Relaxed structures from a DFT study of interstitial O near the interface of amorphous HfO2 on amorphous In3GaZn2O8

They can include metastable forms and reference structures, such as a clean host or a free molecule. Learned potentials proposed many of the starting structures, and made any amorphous part.

A periodic cell (Ga10Hf40In30O161Zn20, charge -2), relaxed in HSE06:
261
Lattice="11 0 0 0 11 0 0 0 26.6804" pbc="T T T"
O 4.357 5.799 0.31
In 1.73 9.263 0.287
O 5.067 0.063 0.507
O 3.493 8.306 0.691
Ga 0.845 4.108 0.763
O 10.5 5.408 0.879
In 9.655 1.838 0.974
Zn 5.129 1.918 1.126
O 0.411 7.805 1.12
O 7.049 5.312 1.415
Zn 6.911 7.394 1.406
O 8.86 7.381 1.536
O 7.443 9.719 1.465
In 9.636 9.415 1.804
In 1.949 0.975 1.898
O 0.645 2.606 1.91
O 1.948 5.137 1.935
In 4.89 9.548 1.937
O 0.725 10.247 1.899
In 3.672 6.549 2.098
In 8.924 5.287 2.332
Zn 7.25 0.414 2.414
O 3.592 2.206 2.428
Ga 0.758 6.514 2.437
O 9.26 0.421 2.504
O 6.511 2.311 2.513
Zn 6.002 4.157 2.519
O 9.222 3.226 2.719
O 5.391 7.65 2.703
O 3.145 10.451 2.857
Zn 3.048 3.852 3.321
O 2.139 7.437 3.261
O 4.622 5.07 3.422
O 5.76 10.721 3.55
O 10.484 6.019 3.642
In 1.581 9.333 3.736
Zn 4.207 0.865 3.85
O 10.275 9.087 3.868
Zn 7.871 2.48 3.99
In 0.032 3.315 4.032
O 7.885 5.625 4.193
O 0.619 1.262 4.357
In 9.913 0.07 4.584
O 1.796 4.183 4.691
In 5.732 6.645 4.664
In 9.203 7.401 4.657
O 7.263 8.143 4.767
O 7.973 0.67 4.931
In 6.573 9.923 5.357
O 3.432 1.393 5.471
O 6.982 3.112 5.629
O 9.658 3.518 5.555
O 3.905 7.01 5.622
O 1.93 9.655 5.74
Ga 8.036 4.664 5.821
In 2.442 5.472 6.244
In 1.504 0.857 6.268
O 6.364 5.572 6.325
O 4.688 9.751 6.272
O 9.754 7.912 6.551
O 10.566 10.821 6.555
Ga 3.276 8.418 6.664
Ga 4.264 0.452 6.831
Zn 5.442 3.639 6.795
In 7.556 1.444 6.912
Zn 0.4 8.915 6.978
O 1.692 7.365 7.068
O 7.351 10.385 7.243
O 5.53 1.631 7.398
O 3.867 4.47 7.4
O 8.826 5.244 7.401
In 10.419 3.715 7.648
O 1.038 4.872 7.644
O 2.817 0.41 7.928
O 0.719 1.984 7.933
Ga 9.06 6.984 7.93
O 8.989 2.203 8.102
Zn 6.314 6.039 8.156
In 10.259 0.434 8.572
O 3.566 8.423 8.559
O 6.318 4.051 8.777
Zn 1.227 6.417 8.793
O 7.483 7.53 8.752
O 0.562 9.697 8.909
In 6.989 9.643 9.126
O 10.344 6.949 9.263
Zn 5.392 1.38 9.405
Zn 2.022 2.045 9.37
In 4.267 4.454 9.455
In 2.688 10.028 9.493
O 9.034 9.989 9.735
O 5.027 10.499 9.713
O 7.243 1.277 9.816
In 7.945 3.334 9.819
O 9.922 4.182 9.824
O 5.278 6.332 9.828
O 3.927 2.486 9.883
O 2.611 5.622 10.112
Ga 10.559 8.717 10.261
In 3.609 7.423 10.423
O 10.384 1.18 10.523
O 1.298 7.838 10.747
O 2.286 0.539 10.795
Ga 9.736 5.87 10.793
In 6.911 7.023 11.061
O 1.599 3.023 11.16
O 7.946 5.255 11.216
O 6.599 9.048 11.172
In 8.511 0.562 11.265
O 9.148 7.636 11.318
In 10.578 3.023 11.601
O 3.506 9.114 11.604
Ga 5.12 10.114 11.614
Zn 0.704 0.364 11.835
In 3.542 1.962 11.94
O 8.495 2.683 11.854
In 2.015 4.871 12.02
O 3.976 4.075 12.149
O 10.84 9.639 12.054
O 10.849 5.23 12.165
O 5.391 0.897 12.3
O 5.335 6.777 12.558
In 1.404 8.311 12.771
Zn 8.071 4.225 12.959
O 8.065 10.67 13.038
In 9.144 8.77 13.07
O 10.832 1.495 13.173
Ga 4.957 5.131 13.238
O 2.242 6.453 13.452
O 2.639 1.031 13.599
O 5.205 9.851 13.695
O 6.378 4.122 13.789
O 1.226 3.909 13.931
O 10.705 7.552 13.903
Zn 5.843 8.016 13.976
O 7.723 7.771 14.111
Hf 6.365 0.422 14.202
Zn 3.379 10.381 14.345
O 9.258 4.67 14.424
Hf 0.1 5.646 14.366
Zn 9.802 0.736 14.711
Hf 1.201 2.062 14.673
O 2.259 8.779 14.69
O 4.338 5.322 15.012
O 5.244 1.953 15.115
O 8.081 0.493 15.391
Hf 3.118 6.968 15.374
O 0.49 10.95 15.411
Zn 8.349 6.737 15.543
O 10.449 2.45 15.684
O 4.884 7.981 15.693
Hf 5.842 3.934 15.755
O 1.541 5.835 15.954
O 2.474 2.403 16.236
O 5.87 10.785 16.19
O 10.067 5.999 16.263
O 3.132 10.752 16.308
O 7.521 2.856 16.389
Hf 9.297 3.917 16.409
O 6.986 5.483 16.372
Hf 1.391 9.758 16.669
Hf 4.355 1.252 16.84
O 7.656 7.961 17.066
Hf 5.82 8.95 17.185
Hf 7.797 0.963 17.311
O 4.685 3.426 17.338
O 2.496 7.845 17.31
O 10.81 8.328 17.402
O 0.136 4.127 17.626
Hf 0.651 6.455 17.685
O 9.478 10.719 17.67
Hf 2.018 3.349 17.906
O 8.656 4.688 18.209
O 5.956 1.305 18.323
O 9.245 2.095 18.282
Hf 7.109 6.05 18.332
Hf 9.045 8.846 18.341
O 5.324 7.418 18.439
O 4.509 9.913 18.532
O 7.232 10.054 18.525
O 1.3 10.7 18.483
O 3.374 1.933 18.683
O 2.194 5.192 18.756
O 0.91 2.159 19.133
Hf 10.495 0.592 19.232
O 5.997 4.844 19.315
Hf 5.253 3.034 19.436
Hf 10.054 3.699 19.437
Hf 3.626 8.17 19.375
O 10.698 5.9 19.527
O 8.37 7.218 19.497
O 1.507 7.743 19.765
O 10.023 9.524 20.006
Hf 5.907 10.722 20.024
Hf 2.508 0.709 20.08
O 6.834 2.485 20.516
O 4.528 1.066 20.719
O 9.845 1.965 20.719
O 8.719 4.533 20.727
Hf 1.542 5.803 20.653
O 3.639 6.602 20.668
O 2.732 9.742 20.736
O 5.092 9.063 20.913
O 0.656 0.215 21.008
O 0.488 4.021 21.049
O 4.313 3.726 21.148
Hf 9.318 6.369 21.14
Hf 0.722 9.107 21.192
O 7.333 10.668 21.384
O 2.316 1.958 21.713
O 0.119 7.01 21.896
Hf 7.5 3.524 22.003
Hf 0.333 2.176 22.082
O 8.066 7.639 22.097
Hf 4.409 5.527 22.231
O 6.426 5.245 22.386
O 2.275 5.664 22.545
Hf 4.169 2.181 22.645
Hf 3.923 9.173 22.591
Hf 8.234 9.555 22.66
O 1.982 8.597 22.82
O 10.251 9.427 22.801
O 4.222 0.072 23.11
O 8.872 5.382 23.073
O 6.207 2.392 23.255
O 8.914 2.648 23.276
O 4.814 7.403 23.268
O 4.055 4.082 23.634
O 0.614 0.709 23.723
O 0.439 3.279 23.82
Hf 7.288 6.619 23.802
Hf 1.366 6.905 23.826
O 8.648 10.946 24.231
O 7.31 8.679 24.258
O 3.224 1.86 24.551
Hf 9.735 4.246 24.559
Hf 7.561 1.73 24.667
Hf 10.534 10.276 24.694
O 3.785 9.241 24.834
O 6.165 0.222 24.924
O 10.954 5.943 24.898
O 5.783 5.837 24.997
O 2.83 6.344 25.037
O 0.617 8.539 25.244
Hf 4.154 0.157 25.258
Hf 1.183 1.932 25.262
O 8.045 3.545 25.468
O 8.442 6.281 25.466
Hf 3.862 4.363 25.603
Hf 4.512 7.427 25.586
Hf 7.323 9.939 26.085
O 10.872 0.596 26.195
O 10.608 3.139 26.207
O 9.321 9.188 26.211
O 2.172 3.545 26.276
Zn 6.75 4.692 26.309
O 5.276 3.195 26.375
Hf 10.044 7.138 26.365
O 2.398 0.321 26.484
O 6.07 8.339 26.544
O 7.995 0.997 26.597

A periodic cell (Ga10Hf40In30O161Zn20, charge +1, net moment 1 μB), relaxed in HSE06:
261
Lattice="11 0 0 0 11 0 0 0 26.6804" pbc="T T T"
In 1.737 9.23 0.246
O 4.367 5.765 0.352
O 5.091 0.022 0.511
Ga 0.828 4.078 0.717
O 3.49 8.281 0.741
O 10.515 5.4 0.915
In 9.663 1.822 0.955
Zn 5.155 1.887 1.071
O 0.427 7.787 1.128
Zn 6.932 7.394 1.388
O 6.995 5.293 1.49
O 7.444 9.68 1.482
O 8.873 7.354 1.575
In 9.624 9.408 1.794
In 1.929 0.925 1.864
O 0.649 2.601 1.911
O 1.964 5.087 1.896
In 4.893 9.526 1.942
O 0.719 10.213 1.885
In 3.681 6.546 2.114
Zn 7.236 0.427 2.31
In 8.899 5.278 2.333
O 3.603 2.111 2.356
Ga 0.744 6.448 2.382
O 9.252 0.422 2.496
O 6.447 2.322 2.543
Zn 5.899 4.161 2.572
O 5.424 7.623 2.741
O 9.2 3.228 2.776
O 3.134 10.402 2.905
Zn 2.956 3.754 3.055
O 2.124 7.312 3.315
O 5.778 10.722 3.549
O 4.514 5.047 3.583
O 10.517 5.937 3.645
In 1.558 9.242 3.67
Zn 4.204 0.849 3.834
O 10.306 9.114 3.884
Zn 7.802 2.458 3.97
In 0.007 3.394 4.008
O 7.926 5.683 4.242
O 0.627 1.338 4.346
In 9.951 0.127 4.535
O 1.918 3.967 4.646
In 5.929 6.715 4.629
In 9.33 7.4 4.68
O 7.401 8.202 4.848
O 8.016 0.708 4.952
In 6.635 9.988 5.33
O 3.456 1.362 5.486
O 9.775 3.67 5.649
O 4.024 7.115 5.576
O 7.056 3.135 5.672
In 3.08 5.295 5.68
O 1.855 9.336 5.725
Ga 8.075 4.696 5.846
In 1.51 1.16 6.257
O 6.329 5.578 6.333
O 4.753 9.792 6.348
O 1.056 5.914 6.421
Ga 3.365 8.552 6.505
O 10.641 0.033 6.554
O 9.945 7.924 6.577
Ga 4.237 0.479 6.906
In 7.584 1.451 6.934
Zn 5.518 3.627 6.888
Zn 0.352 9.192 6.987
O 7.423 10.396 7.226
O 5.545 1.636 7.422
O 3.816 4.4 7.36
O 8.825 5.339 7.433
O 0.958 5.454 7.641
In 10.386 3.828 7.701
O 2.713 0.337 7.902
O 0.813 2.283 7.921
Ga 9.154 7.068 7.957
O 9 2.256 8.128
Zn 6.368 6.103 8.162
O 2.804 8.164 8.225
In 10.268 0.53 8.593
O 7.546 7.579 8.742
O 6.311 4.126 8.789
O 0.488 9.76 8.891
Zn 1.529 6.904 9.129
In 7.003 9.696 9.103
O 10.447 6.997 9.282
Zn 5.374 1.359 9.441
Zn 2.074 1.981 9.384
In 4.259 4.537 9.454
In 2.664 9.852 9.525
O 4.971 10.429 9.582
O 9.023 10.05 9.746
O 7.233 1.264 9.796
In 7.935 3.359 9.825
O 9.968 4.221 9.797
O 5.252 6.454 9.821
O 3.946 2.539 9.851
O 2.652 5.694 10.246
Ga 10.494 8.822 10.293
O 10.41 1.208 10.528
O 2.308 0.493 10.743
Ga 9.784 5.903 10.779
O 1.287 8.065 10.76
In 6.995 7.067 10.992
O 6.606 9.08 11.138
O 1.616 3 11.175
O 7.985 5.276 11.178
In 3.8 7.183 11.206
In 8.517 0.592 11.281
O 9.16 7.671 11.309
O 3.552 9.162 11.523
In 10.584 3.037 11.608
Ga 5.141 10.152 11.565
O 8.491 2.713 11.808
Zn 0.759 0.402 11.869
In 3.547 1.963 11.922
O 4.011 4.087 12.136
In 2.012 4.804 12.116
O 10.783 9.711 12.108
O 5.39 0.911 12.226
O 10.854 5.237 12.164
O 5.424 6.749 12.563
In 1.31 8.347 12.822
Zn 8.031 4.232 12.938
O 8.028 10.684 13.03
O 2.614 6.622 13.149
In 9.112 8.8 13.094
O 10.814 1.533 13.169
Ga 4.959 5.1 13.297
O 2.598 1.026 13.552
O 5.194 9.871 13.66
O 6.374 4.097 13.816
O 10.688 7.498 13.862
O 1.221 3.954 13.955
Zn 5.877 8.071 13.998
O 7.729 7.729 14.09
Hf 6.353 0.436 14.227
Zn 3.368 10.401 14.341
O 9.188 4.61 14.433
Hf 10.959 5.591 14.391
Zn 9.794 0.756 14.728
Hf 1.191 2.053 14.699
O 2.239 8.786 14.665
O 4.314 5.327 15.03
O 5.205 1.943 15.111
O 8.072 0.483 15.391
Hf 3.139 7.024 15.374
O 0.5 10.974 15.399
Zn 8.283 6.735 15.589
O 10.448 2.466 15.675
O 4.9 8.003 15.681
Hf 5.821 3.916 15.795
O 1.479 5.945 15.82
O 2.464 2.399 16.239
O 5.863 10.777 16.182
O 10.004 5.968 16.265
O 3.121 10.738 16.293
O 7.482 2.829 16.403
O 6.953 5.468 16.403
Hf 9.253 3.884 16.458
Hf 1.371 9.761 16.69
Hf 4.343 1.226 16.86
O 7.647 7.961 17.072
Hf 5.819 8.956 17.216
Hf 7.79 0.942 17.327
O 2.498 7.85 17.275
O 4.66 3.413 17.358
O 10.804 8.312 17.388
O 0.145 4.14 17.608
Hf 0.647 6.434 17.656
O 9.476 10.711 17.674
Hf 2.025 3.337 17.924
O 9.252 2.107 18.247
O 8.639 4.681 18.234
O 5.948 1.288 18.327
Hf 7.082 6.045 18.368
O 5.314 7.41 18.439
Hf 9.049 8.833 18.352
O 4.5 9.919 18.535
O 7.227 10.048 18.53
O 1.295 10.698 18.481
O 3.367 1.904 18.687
O 2.187 5.209 18.716
O 0.902 2.158 19.134
Hf 10.491 0.592 19.236
O 5.987 4.828 19.349
Hf 10.06 3.706 19.446
Hf 3.626 8.169 19.401
Hf 5.248 3.012 19.453
O 10.693 5.905 19.517
O 8.353 7.216 19.51
O 1.514 7.747 19.76
O 10.029 9.514 20.003
Hf 5.905 10.716 20.044
Hf 2.506 0.693 20.096
O 6.833 2.453 20.516
Hf 1.539 5.808 20.644
O 4.524 1.054 20.733
O 9.837 1.969 20.71
O 3.634 6.587 20.669
O 8.729 4.527 20.751
O 2.724 9.733 20.754
O 5.079 9.046 20.913
O 0.645 0.211 21.007
O 0.501 4.017 21.037
O 4.307 3.703 21.156
Hf 9.309 6.372 21.151
Hf 0.715 9.098 21.202
O 7.326 10.655 21.399
O 2.312 1.943 21.722
O 0.118 7.002 21.893
Hf 7.49 3.504 21.999
Hf 0.332 2.17 22.073
O 8.048 7.632 22.116
Hf 4.406 5.503 22.227
O 6.421 5.225 22.402
O 2.272 5.651 22.543
Hf 3.915 9.145 22.602
Hf 4.165 2.161 22.653
Hf 8.214 9.545 22.684
O 1.974 8.576 22.834
O 10.23 9.422 22.808
O 4.221 0.04 23.121
O 8.869 5.391 23.095
O 6.201 2.378 23.265
O 8.89 2.641 23.292
O 4.813 7.38 23.287
O 4.046 4.065 23.638
O 0.603 0.691 23.718
O 0.429 3.263 23.817
Hf 7.275 6.601 23.814
Hf 1.365 6.876 23.827
O 7.294 8.663 24.287
O 8.629 10.935 24.272
O 3.219 1.831 24.554
Hf 9.72 4.232 24.553
Hf 7.539 1.733 24.685
Hf 10.523 10.268 24.694
O 6.157 0.212 24.932
O 10.95 5.922 24.916
O 3.765 9.208 24.86
O 5.776 5.816 25.024
O 2.825 6.32 25.065
Hf 1.184 1.917 25.24
O 0.594 8.515 25.245
Hf 4.15 0.128 25.251
O 8.05 3.533 25.506
O 8.426 6.272 25.505
Hf 3.869 4.346 25.601
Hf 4.508 7.398 25.595
Hf 7.306 9.921 26.084
O 10.874 0.591 26.2
O 10.602 3.131 26.207
O 9.316 9.172 26.235
O 2.18 3.514 26.269
Zn 6.755 4.687 26.346
O 5.295 3.177 26.357
Hf 10.044 7.129 26.359
O 2.402 0.277 26.487
O 6.05 8.326 26.571
O 7.955 0.989 26.654

A periodic cell (Ga10Hf40In30O161Zn20, charge -1, net moment 1 μB), relaxed in HSE06:
261
Lattice="11 0 0 0 11 0 0 0 26.6804" pbc="T T T"
O 4.351 5.799 0.315
In 1.725 9.264 0.28
O 5.053 0.058 0.523
O 3.485 8.305 0.706
Ga 0.841 4.1 0.763
O 10.506 5.407 0.898
In 9.651 1.833 0.97
Zn 5.096 1.912 1.12
O 0.416 7.8 1.124
O 7.042 5.315 1.421
Zn 6.914 7.406 1.408
O 7.441 9.702 1.467
O 8.864 7.378 1.559
In 9.637 9.415 1.801
In 1.933 0.966 1.913
O 0.632 2.609 1.925
In 4.874 9.543 1.947
O 0.723 10.237 1.907
O 1.946 5.116 1.953
In 3.667 6.55 2.098
In 8.915 5.28 2.334
Zn 7.232 0.408 2.375
O 3.575 2.196 2.445
Ga 0.749 6.5 2.431
O 9.25 0.42 2.502
O 6.479 2.304 2.51
Zn 5.969 4.153 2.484
O 5.389 7.646 2.715
O 9.204 3.221 2.755
O 3.133 10.442 2.893
Zn 3.028 3.853 3.305
O 2.133 7.406 3.285
O 4.612 5.067 3.435
O 10.487 6 3.65
O 5.758 10.717 3.562
In 1.579 9.305 3.747
Zn 4.206 0.866 3.858
O 10.29 9.096 3.88
Zn 7.818 2.454 3.97
In 0.025 3.333 4.029
O 7.885 5.634 4.203
O 0.625 1.278 4.355
In 9.917 0.086 4.57
In 5.762 6.631 4.649
In 9.21 7.405 4.642
O 1.812 4.156 4.735
O 7.267 8.14 4.785
O 7.978 0.667 4.937
In 6.567 9.921 5.362
O 3.437 1.353 5.498
O 7.017 3.101 5.642
O 9.722 3.598 5.607
O 3.936 7.013 5.651
Ga 8.048 4.665 5.818
O 1.933 9.572 5.783
In 2.551 5.463 6.188
In 1.506 0.911 6.271
O 6.343 5.533 6.322
O 4.699 9.723 6.348
O 9.753 7.948 6.534
O 10.598 10.882 6.553
Ga 3.283 8.411 6.678
Zn 5.454 3.618 6.815
Ga 4.248 0.426 6.88
In 7.559 1.43 6.917
O 1.598 7.224 7.018
Zn 0.382 8.939 6.959
O 7.372 10.375 7.238
O 5.53 1.611 7.406
O 3.832 4.397 7.421
O 8.821 5.284 7.405
In 10.387 3.761 7.671
O 1.102 4.995 7.742
O 2.771 0.382 7.949
O 0.761 2.12 7.91
Ga 9.089 7.028 7.927
O 8.996 2.197 8.104
Zn 6.403 6.017 8.148
In 10.272 0.458 8.57
O 3.396 8.292 8.59
O 7.514 7.552 8.748
O 6.337 4.021 8.766
Zn 1.393 6.697 8.946
O 0.538 9.691 8.876
In 6.996 9.661 9.123
O 10.371 6.947 9.25
Zn 5.399 1.359 9.419
Zn 2.054 2.018 9.37
In 4.301 4.456 9.475
In 2.652 9.972 9.528
O 9.041 9.997 9.739
O 4.995 10.466 9.68
O 7.252 1.228 9.815
In 7.951 3.306 9.826
O 9.938 4.171 9.797
O 5.367 6.31 9.801
O 3.949 2.484 9.884
O 2.698 5.687 10.171
Ga 10.525 8.741 10.264
O 10.41 1.183 10.513
In 3.808 7.409 10.563
O 1.272 7.887 10.716
O 2.285 0.533 10.789
Ga 9.765 5.867 10.764
O 1.615 3.036 11.138
In 6.983 7.029 11.062
O 6.562 9.034 11.146
O 7.98 5.243 11.196
In 8.542 0.556 11.277
O 9.155 7.638 11.31
In 10.599 3.026 11.605
O 3.494 9.14 11.6
Ga 5.118 10.139 11.606
O 8.507 2.677 11.837
Zn 0.722 0.367 11.861
In 3.543 1.967 11.941
In 2.03 4.867 12.03
O 3.995 4.072 12.137
O 10.862 5.229 12.14
O 10.828 9.652 12.06
O 5.396 0.909 12.277
O 5.267 6.799 12.483
In 1.383 8.308 12.763
Zn 8.085 4.225 12.949
O 8.048 10.644 13.026
In 9.136 8.764 13.082
O 10.821 1.501 13.17
Ga 4.955 5.147 13.226
O 2.239 6.464 13.435
O 2.626 1.027 13.582
O 5.2 9.86 13.673
O 6.389 4.163 13.772
O 1.225 3.906 13.916
O 10.692 7.548 13.893
Zn 5.822 8.023 13.946
O 7.691 7.684 14.022
Hf 6.363 0.427 14.204
Zn 3.372 10.382 14.344
O 9.272 4.648 14.411
Hf 0.094 5.641 14.364
Zn 9.808 0.741 14.732
Hf 1.202 2.06 14.679
O 2.254 8.781 14.672
O 4.337 5.336 14.991
O 5.24 1.962 15.093
O 8.079 0.486 15.38
Hf 3.11 6.98 15.372
O 0.497 10.955 15.403
Zn 8.325 6.738 15.528
O 10.456 2.45 15.688
Hf 5.842 3.939 15.742
O 4.883 7.99 15.669
O 1.532 5.837 15.94
O 2.478 2.416 16.229
O 10.053 6.001 16.249
O 5.861 10.791 16.175
O 3.128 10.76 16.302
O 7.518 2.853 16.367
Hf 9.293 3.918 16.409
O 6.981 5.483 16.367
Hf 1.389 9.76 16.675
Hf 4.353 1.263 16.833
O 7.655 7.973 17.036
Hf 5.812 8.954 17.177
Hf 7.793 0.965 17.307
O 4.699 3.428 17.327
O 2.487 7.851 17.291
O 10.805 8.33 17.393
O 0.127 4.134 17.622
Hf 0.642 6.455 17.677
O 9.474 10.723 17.662
Hf 2.007 3.353 17.905
O 8.648 4.689 18.205
O 5.952 1.306 18.315
O 9.236 2.099 18.276
Hf 7.099 6.05 18.33
Hf 9.04 8.848 18.331
O 5.321 7.418 18.424
O 4.505 9.913 18.525
O 7.224 10.054 18.512
O 1.296 10.704 18.479
O 3.371 1.94 18.676
O 2.188 5.195 18.747
O 0.903 2.162 19.128
Hf 10.489 0.594 19.231
O 5.994 4.847 19.319
Hf 5.252 3.035 19.434
Hf 10.045 3.702 19.437
Hf 3.63 8.171 19.384
O 10.692 5.905 19.522
O 8.361 7.223 19.486
O 1.509 7.745 19.759
O 10.021 9.525 19.996
Hf 5.901 10.72 20.018
Hf 2.504 0.712 20.076
O 6.83 2.48 20.513
Hf 1.537 5.806 20.649
O 4.522 1.062 20.715
O 9.839 1.968 20.716
O 8.712 4.537 20.728
O 3.637 6.596 20.665
O 2.726 9.745 20.736
O 5.081 9.057 20.906
O 0.65 0.218 21.004
O 0.485 4.022 21.045
O 4.314 3.721 21.149
Hf 9.31 6.374 21.135
Hf 0.717 9.109 21.187
O 7.325 10.661 21.379
O 2.313 1.957 21.711
O 0.114 7.011 21.89
Hf 7.494 3.52 22.001
Hf 0.33 2.177 22.079
O 8.056 7.639 22.096
Hf 4.405 5.522 22.231
O 6.422 5.242 22.391
O 2.27 5.664 22.543
Hf 4.165 2.177 22.645
Hf 3.915 9.172 22.591
Hf 8.226 9.554 22.659
O 1.975 8.595 22.819
O 10.242 9.429 22.797
O 4.221 0.068 23.115
O 8.871 5.387 23.078
O 6.204 2.387 23.258
O 8.905 2.647 23.279
O 4.806 7.404 23.271
O 4.049 4.077 23.635
O 0.61 0.706 23.724
O 0.433 3.275 23.822
Hf 7.285 6.616 23.803
Hf 1.361 6.901 23.823
O 8.638 10.941 24.239
O 7.307 8.675 24.262
O 3.219 1.855 24.555
Hf 9.73 4.243 24.556
Hf 7.554 1.729 24.671
Hf 10.529 10.274 24.69
O 3.769 9.238 24.841
O 6.157 0.22 24.937
O 10.951 5.939 24.905
O 5.777 5.837 24.999
O 2.824 6.34 25.04
O 0.609 8.535 25.245
Hf 4.147 0.152 25.262
Hf 1.18 1.928 25.262
O 8.044 3.54 25.477
O 8.437 6.279 25.477
Hf 3.855 4.364 25.603
Hf 4.506 7.425 25.585
Hf 7.321 9.929 26.08
O 10.867 0.592 26.197
O 10.605 3.138 26.215
O 9.319 9.18 26.217
O 2.169 3.54 26.281
Zn 6.753 4.699 26.306
O 5.269 3.204 26.392
Hf 10.044 7.135 26.366
O 2.393 0.322 26.497
O 6.062 8.338 26.546
O 7.984 0.991 26.611
